Relaxed point defects in ZrGe2 (Cmmm)

Each is one defect in a periodic cell, named by the atoms that it adds and removes. Nearby atoms may have rearranged, and its site needn't be the most stable one. Unless it was free, the lattice is the bulk crystal's, which may come from another functional.

One Zr vacancy (Ge36Zr17), relaxed in r2SCAN:
53
Lattice="-5.6328 -7.7704 0 0 -15.5408 0 0 0 11.3487" pbc="T T T"
Zr -1.866 -17.773 0
Ge -3.746 -15.579 0
Ge 0 -15.519 0
Zr -1.888 -13.286 0
Zr -3.767 -10.003 0
Ge -1.886 -7.809 0
Zr 0 -5.615 0
Zr -3.745 -5.515 0
Ge -3.825 -18.493 1.765
Ge -1.807 -10.723 1.765
Ge -1.876 -15.53 1.891
Ge -3.736 -12.496 1.902
Ge 0 -12.45 1.88
Ge -3.756 -7.76 1.891
Ge 0 -7.83 1.883
Ge -1.896 -4.726 1.902
Ge 0 -3.046 1.899
Zr -1.893 -17.794 3.768
Ge -3.76 -15.539 3.78
Zr -1.869 -13.303 3.792
Zr -3.739 -10.023 3.768
Zr 0 -10.019 3.774
Ge -1.872 -7.769 3.78
Zr -3.764 -5.532 3.792
Zr 0 -5.533 3.775
Ge 0 -0.013 3.784
Ge -3.758 -18.576 5.674
Ge -1.89 -15.549 5.674
Ge 0 -12.557 5.674
Ge -3.761 -12.53 5.674
Ge -1.875 -10.806 5.674
Ge -3.742 -7.779 5.674
Ge 0 -7.772 5.674
Ge -1.872 -4.759 5.674
Ge 0 -2.993 5.674
Zr -1.893 -17.794 7.58
Ge -3.76 -15.539 7.569
Zr -1.869 -13.303 7.556
Zr -3.739 -10.023 7.58
Zr 0 -10.019 7.575
Ge -1.872 -7.769 7.569
Zr -3.764 -5.532 7.556
Zr 0 -5.533 7.573
Ge 0 -0.013 7.565
Ge -3.736 -12.496 9.446
Ge -1.896 -4.726 9.446
Ge -1.876 -15.53 9.458
Ge 0 -12.45 9.468
Ge -3.756 -7.76 9.458
Ge 0 -7.83 9.465
Ge 0 -3.046 9.45
Ge -3.825 -18.493 9.584
Ge -1.807 -10.723 9.584

One Ge vacancy (Ge35Zr18), relaxed in r2SCAN:
53
Lattice="-5.6328 -7.7704 0 0 -15.5408 0 0 0 11.3487" pbc="T T T"
Zr -1.945 -17.725 0
Ge -3.784 -15.541 0
Zr -1.945 -13.356 0
Zr -3.688 -9.955 0
Zr 0 -10.01 0
Ge -1.848 -7.77 0
Zr -3.688 -5.586 0
Zr 0 -5.531 0
Ge 0 -12.637 1.835
Ge 0 -2.904 1.835
Ge -3.78 -18.59 1.892
Ge -1.8 -15.541 1.863
Ge -3.78 -12.492 1.892
Ge -1.853 -10.819 1.892
Ge -3.833 -7.77 1.863
Ge 0 -7.77 1.893
Ge -1.853 -4.722 1.892
Ge -3.712 -15.541 3.72
Ge -1.921 -7.77 3.72
Zr -1.875 -17.789 3.782
Zr -1.875 -13.293 3.782
Zr -3.757 -10.018 3.782
Zr 0 -9.999 3.79
Zr -3.757 -5.523 3.782
Zr 0 -5.541 3.79
Ge 0 0 3.795
Ge -3.75 -18.542 5.674
Ge -1.903 -15.541 5.674
Ge -3.75 -12.54 5.674
Ge 0 -12.522 5.674
Ge -1.883 -10.772 5.674
Ge -3.729 -7.77 5.674
Ge 0 -7.77 5.674
Ge -1.883 -4.769 5.674
Ge 0 -3.019 5.674
Zr -1.875 -17.789 7.566
Ge -3.712 -15.541 7.629
Zr -1.875 -13.293 7.566
Zr -3.757 -10.018 7.566
Zr 0 -9.999 7.559
Ge -1.921 -7.77 7.629
Zr -3.757 -5.523 7.566
Zr 0 -5.541 7.559
Ge 0 0 7.554
Ge -3.78 -18.59 9.457
Ge -1.8 -15.541 9.486
Ge 0 -12.637 9.514
Ge -3.78 -12.492 9.457
Ge -1.853 -10.819 9.457
Ge -3.833 -7.77 9.486
Ge 0 -7.77 9.456
Ge -1.853 -4.722 9.457
Ge 0 -2.904 9.514
